Relaxed surfaces of Zr3O (Cmmm)

Miller indices refer to the conventional cell with roughly a = 4.9 Å, b = 9.0 Å, c = 3.3 Å. A slab's termination, or an adsorbate's site, needn't be the most stable one. Unless it was free, the lattice is the bulk crystal's, which may come from another functional.

A (021) slab (6 O and 18 Zr atoms), relaxed in r2SCAN:
24
Lattice="4.904 0 0 2.452 5.5472 0 0 0 28.9154" pbc="T T F"
Zr 4.904 4.017 7.72
O 4.904 1.877 7.86
Zr 2.452 1.827 8.048
Zr 2.452 5.308 8.346
Zr 4.904 2.186 10.174
Zr 2.452 0.02 10.536
O 2.452 5.532 10.546
Zr 2.452 3.354 10.936
Zr 4.904 0.324 12.752
O 2.452 3.684 13.143
Zr 4.904 3.684 13.154
Zr 2.452 1.504 13.563
Zr 2.452 4.005 15.353
O 2.452 1.824 15.773
Zr 4.904 1.825 15.761
Zr 4.904 5.185 16.164
Zr 2.452 2.155 17.979
Zr 2.452 5.489 18.379
O 4.904 5.524 18.369
Zr 4.904 3.323 18.741
Zr 2.452 0.201 20.569
Zr 2.452 3.682 20.867
O 4.904 3.632 21.056
Zr 4.904 1.492 21.195

A (100) slab (6 O and 18 Zr atoms), relaxed in r2SCAN:
24
Lattice="3.2064 0 0 0 9.0533 0 0 0 27.26" pbc="T T F"
O 0 4.527 7.335
Zr 1.603 2.998 7.499
Zr 1.603 6.055 7.499
Zr 0 0 7.639
Zr 0 4.527 9.945
O 0 0 9.964
Zr 1.603 1.569 9.962
Zr 1.603 7.484 9.962
Zr 0 0 12.407
Zr 1.603 2.988 12.408
O 0 4.527 12.396
Zr 1.603 6.066 12.408
O 0 0 14.864
Zr 1.603 1.539 14.852
Zr 0 4.527 14.853
Zr 1.603 7.514 14.852
Zr 0 0 17.315
Zr 1.603 2.958 17.298
O 0 4.527 17.296
Zr 1.603 6.096 17.298
Zr 0 4.527 19.621
Zr 1.603 1.529 19.761
Zr 1.603 7.525 19.761
O 0 0 19.925

A (130) slab (12 O and 36 Zr atoms), relaxed in r2SCAN:
48
Lattice="3.2064 0 0 0 17.2744 0 0 0 30.4207" pbc="T T F"
O 0 2.362 7.828
Zr 1.603 1.337 8.637
Zr 1.603 6.913 8.726
Zr 1.603 15.577 8.741
Zr 0 4.142 8.91
Zr 1.603 9.805 8.871
Zr 0 12.841 8.954
O 0 6.281 10.133
O 0 14.928 10.112
Zr 0 8.351 11.245
Zr 0 17.012 11.22
Zr 1.603 2.611 11.347
Zr 1.603 11.242 11.314
Zr 1.603 5.459 11.422
Zr 1.603 14.127 11.41
O 0 1.812 12.641
O 0 10.448 12.64
Zr 1.603 0.986 13.934
Zr 1.603 6.798 13.909
Zr 1.603 9.629 13.948
Zr 0 12.521 13.939
Zr 1.603 15.429 13.903
Zr 0 3.896 13.958
O 0 5.983 15.21
O 0 14.616 15.211
Zr 1.603 2.338 16.487
Zr 1.603 5.169 16.517
Zr 0 8.078 16.481
Zr 1.603 10.97 16.473
Zr 1.603 13.801 16.512
Zr 0 16.702 16.462
O 0 1.513 17.78
O 0 10.15 17.781
Zr 1.603 6.472 19.011
Zr 1.603 15.14 18.999
Zr 1.603 0.713 19.074
Zr 1.603 9.356 19.106
Zr 0 3.587 19.201
Zr 0 12.247 19.176
O 0 5.671 20.308
O 0 14.318 20.288
Zr 0 7.757 21.466
Zr 1.603 10.794 21.55
Zr 0 16.457 21.511
Zr 1.603 5.022 21.68
Zr 1.603 13.686 21.694
Zr 1.603 1.987 21.784
O 0 0.963 22.593

A (111) slab (12 O and 36 Zr atoms), relaxed in r2SCAN:
48
Lattice="5.8592 0 0 1.7546 9.4426 0 0 0 30.4379" pbc="T T F"
O 3.647 0.569 7.805
Zr 4.83 2.175 8.253
Zr 2.77 6.844 8.355
Zr 1.856 0.764 8.814
Zr 5.609 5.518 8.973
Zr 6.455 8.642 9.111
Zr 2.696 3.954 9.288
O 5.514 1.121 9.984
O 3.538 5.861 10.111
Zr 0.565 2.999 10.917
Zr 4.42 7.752 10.94
Zr 3.498 1.54 11.341
Zr 1.495 6.246 11.315
Zr 0.546 0.049 11.757
Zr 4.407 4.788 11.848
O 1.438 1.897 12.628
O 5.265 6.653 12.688
Zr 2.324 3.76 13.487
Zr 6.157 8.493 13.519
Zr 5.262 2.279 13.914
Zr 3.221 7.016 13.947
Zr 2.322 0.802 14.347
Zr 6.154 5.534 14.393
O 3.195 2.661 15.206
O 7.036 7.399 15.232
Zr 4.076 4.526 16.045
Zr 2.049 9.258 16.091
Zr 1.15 3.044 16.491
Zr 4.968 7.782 16.524
Zr 4.073 1.567 16.919
Zr 2.047 6.3 16.951
O 4.965 3.407 17.75
O 2.933 8.163 17.81
Zr 5.823 5.272 18.59
Zr 2.07 0.568 18.681
Zr 2.876 3.814 19.123
Zr 6.732 8.521 19.097
Zr 5.81 2.309 19.498
Zr 3.806 7.062 19.521
O 0.833 4.2 20.327
O 4.716 8.939 20.454
Zr 1.675 6.106 21.15
Zr 3.775 1.418 21.327
Zr 4.621 4.543 21.465
Zr 2.515 9.296 21.624
Zr 1.601 3.217 22.083
Zr 5.401 7.885 22.185
O 4.829 0.048 22.633
